Relaxed point defects in SnSi4As6O25 (R-3)

Each is one defect in a periodic cell, named by the atoms that it adds and removes. Nearby atoms may have rearranged, and its site needn't be the most stable one. Unless it was free, the lattice is the bulk crystal's, which may come from another functional.

One O vacancy (As18O74Si12Sn3), relaxed in r2SCAN:
107
Lattice="-4.0603 -2.3442 -8.8704 4.0603 2.3442 -17.7409 16.2411 -4.6884 8.8704" pbc="T T T"
O 1.353 -0.787 -22.931
O 1.326 0.755 -20.915
As 2.848 0.517 -20.321
O 5.609 -2.006 -19.985
O 3.135 -1.15 -20.019
O 2.951 1.306 -18.875
O 14.632 -4.177 -16.625
O 4.438 0.679 -16.596
O 9.197 -1.131 -15.479
O 6.69 -0.338 -15.468
O 1.06 -1.113 -15.45
As 14.025 -4.506 -15.116
As 9.465 -2.797 -15.133
As 5.117 0.289 -15.131
Si 8.171 -0.013 -14.892
Si 0.054 0.014 -14.847
O 5.32 -3.077 -14.525
O 13.455 -3.068 -14.519
O 10.986 -3.031 -14.525
O 4.144 -0.911 -14.527
O 12.244 -0.903 -14.51
O 16.341 -3.268 -14.136
O 8.216 -3.202 -14.073
Si 4.115 -2.32 -13.514
Si 12.235 -2.342 -13.517
O 8.193 -0.007 -13.296
O 0.056 -0.036 -13.249
Si 16.31 -4.632 -13.076
O 12.191 -3.821 -12.479
O 5.422 -1.624 -12.486
O 10.976 -1.58 -12.472
O 13.513 -1.644 -12.464
O 2.88 -1.531 -12.46
O -2.503 -1.641 -12.445
O 9.427 -4 -12.038
O 15.086 -3.945 -12.017
O 4.138 0.968 -12.028
Si 0.11 0.031 -11.657
Si 8.184 0.027 -11.7
As 10.945 -4.24 -11.423
As 6.4 -2.487 -11.417
As 14.51 -2.518 -11.418
As 11.244 -0.283 -11.427
As 3.164 -0.224 -11.427
O 7.696 -1.4 -11.088
O 15.803 -1.43 -11.082
O 1.588 0.405 -11.11
O -0.273 -1.428 -11.015
O 10.939 -3.469 -9.953
O 2.815 -3.435 -9.955
O 5.719 -2.871 -9.951
O 13.826 -2.905 -9.951
O 11.9 -0.671 -9.951
O 3.8 -0.637 -9.946
Sn 12.217 -2.352 -8.838
Sn 4.103 -2.318 -8.841
O 4.371 -3.996 -7.724
O 12.533 -4.049 -7.719
O 2.489 -1.75 -7.713
O 10.611 -1.808 -7.719
O 13.512 -1.253 -7.718
O 5.384 -1.218 -7.707
O 14.803 -5.013 -6.552
O 0.505 -3.248 -6.608
O 8.604 -3.235 -6.562
O 16.744 -3.221 -6.529
As 5.085 -4.401 -6.277
As 13.224 -4.402 -6.256
As 1.789 -2.158 -6.267
As 9.917 -2.182 -6.254
As 5.388 -0.435 -6.242
Si 8.16 -4.727 -6.037
O 1.073 -0.72 -5.776
O 12.278 -5.608 -5.573
O 6.902 -0.671 -5.618
O 5.32 -3.091 -5.235
O 13.474 -3.108 -5.211
O 19.06 -3.056 -5.194
O 2.749 -2.986 -5.16
O 10.928 -3.027 -5.194
O 4.127 -0.854 -5.19
Si 0.285 0.102 -4.497
O 8.122 -4.703 -4.426
Si 4.119 -2.34 -4.164
Si 12.223 -2.322 -4.168
O -0.032 -1.441 -3.765
O 8.144 -1.44 -3.593
O 4.09 -3.778 -3.181
O 12.21 -3.757 -3.169
O 5.378 -1.654 -3.175
O 2.931 -1.61 -3.105
O 11.024 -1.584 -3.142
Si 8.149 -4.692 -2.837
As 11.25 -4.937 -2.521
As 6.895 -1.876 -2.549
As 2.496 -0.162 -2.442
O 9.65 -4.39 -2.27
O 15.287 -3.566 -2.221
O 7.172 -3.542 -2.225
O 11.922 -5.307 -1.057
O 1.716 -0.52 -1.042
Sn 12.288 -6.956 0.109
O 13.577 -5.926 1.198
O 13.184 -3.499 2.241
O 10.712 -2.633 2.248
As 13.75 -5.145 2.726
O 15.183 -3.937 5.308
